Relaxed structures: Fm-3m BaTe(100) on Pnma Sr2Si(100)

2 cells of BaTe(100) on 1 of Sr2Si(100), with [011] along [010]; the film is strained by +3.1% and −3.7% in the plane and +0.3% along its normal. The learned potential PET-MAD placed the film on the substrate, for up to three pairs of terminations. DFT then relaxed up to 6 Å on each side of the interface, with the rest of the substrate held and the rest of the film rigid, and the same atoms of each slab alone.

The interface (12 Ba, 12 Si, 24 Sr and 12 Te atoms), relaxed in r2SCAN+rVV10:
60
Lattice="5.1204 0 0 0 9.5599 0 0 0 57.6" pbc="T T F"
Sr 1.281 7.679 6.975
Sr 1.278 3.753 7.468
Si 3.845 5.834 8.238
Si 1.282 0.947 8.661
Sr 3.843 8.96 9.318
Sr 3.846 3.102 10.299
Sr 1.287 6.441 10.643
Sr 1.279 0.728 11.813
Si 3.84 8.579 12.521
Si 1.28 3.799 12.578
Sr 3.84 5.524 13.343
Sr 3.84 1.676 14.417
Sr 1.28 7.883 14.727
Sr 1.28 4.036 15.802
Si 1.28 0.981 16.623
Si 3.84 5.761 16.567
Sr 3.84 8.816 17.388
Sr 3.84 3.103 18.463
Sr 1.28 6.456 18.772
Sr 1.28 0.744 19.847
Si 3.84 8.579 20.612
Si 1.28 3.799 20.669
Sr 3.84 5.524 21.433
Sr 3.84 1.676 22.508
Sr 1.28 7.883 22.818
Sr 1.28 4.036 23.892
Si 1.28 0.981 24.714
Si 3.84 5.761 24.657
Sr 3.84 8.793 25.463
Sr 3.841 3.13 26.549
Sr 1.28 6.421 27.035
Sr 1.28 0.599 27.915
Si 3.84 8.604 28.611
Si 1.279 3.721 29.082
Sr 3.839 5.78 29.841
Sr 3.839 1.899 30.118
Ba 1.278 8.561 32.821
Ba 1.278 3.8 33.082
Te 3.838 6.166 33.098
Te 3.838 1.388 33.246
Te 1.278 8.563 36.482
Ba 3.838 1.384 36.637
Te 1.278 3.793 36.583
Ba 3.838 6.193 36.579
Te 3.838 1.402 40.087
Ba 1.277 3.792 40.087
Te 3.838 6.182 40.087
Ba 1.277 8.572 40.087
Ba 3.838 1.402 43.608
Te 1.277 3.792 43.608
Ba 3.838 6.182 43.608
Te 1.277 8.572 43.608
Te 3.841 1.409 47.111
Ba 1.283 3.797 47.132
Te 3.841 6.189 47.111
Ba 1.283 8.577 47.132
Ba 3.844 1.405 50.532
Ba 3.844 6.185 50.532
Te 1.283 3.797 50.612
Te 1.283 8.576 50.612

The strained slab of Fm-3m BaTe(100) alone (12 Ba and 12 Te atoms), relaxed in r2SCAN+rVV10:
24
Lattice="5.1204 0 0 0 9.5599 0 0 0 30.72" pbc="T T F"
Te 3.84 1.413 6.596
Te 3.84 6.193 6.596
Ba 1.28 3.801 6.676
Ba 1.28 8.581 6.676
Ba 3.838 1.411 10.075
Te 1.277 3.804 10.097
Ba 3.838 6.191 10.075
Te 1.277 8.584 10.097
Te 3.835 1.408 13.598
Ba 1.275 3.798 13.598
Te 3.835 6.188 13.598
Ba 1.275 8.578 13.598
Ba 3.835 1.408 17.12
Te 1.275 3.798 17.12
Ba 3.835 6.188 17.12
Te 1.275 8.578 17.12
Te 3.839 1.415 20.622
Ba 1.281 3.804 20.644
Te 3.839 6.195 20.622
Ba 1.281 8.584 20.644
Ba 3.841 1.411 24.044
Ba 3.841 6.191 24.044
Te 1.28 3.803 24.124
Te 1.28 8.583 24.124
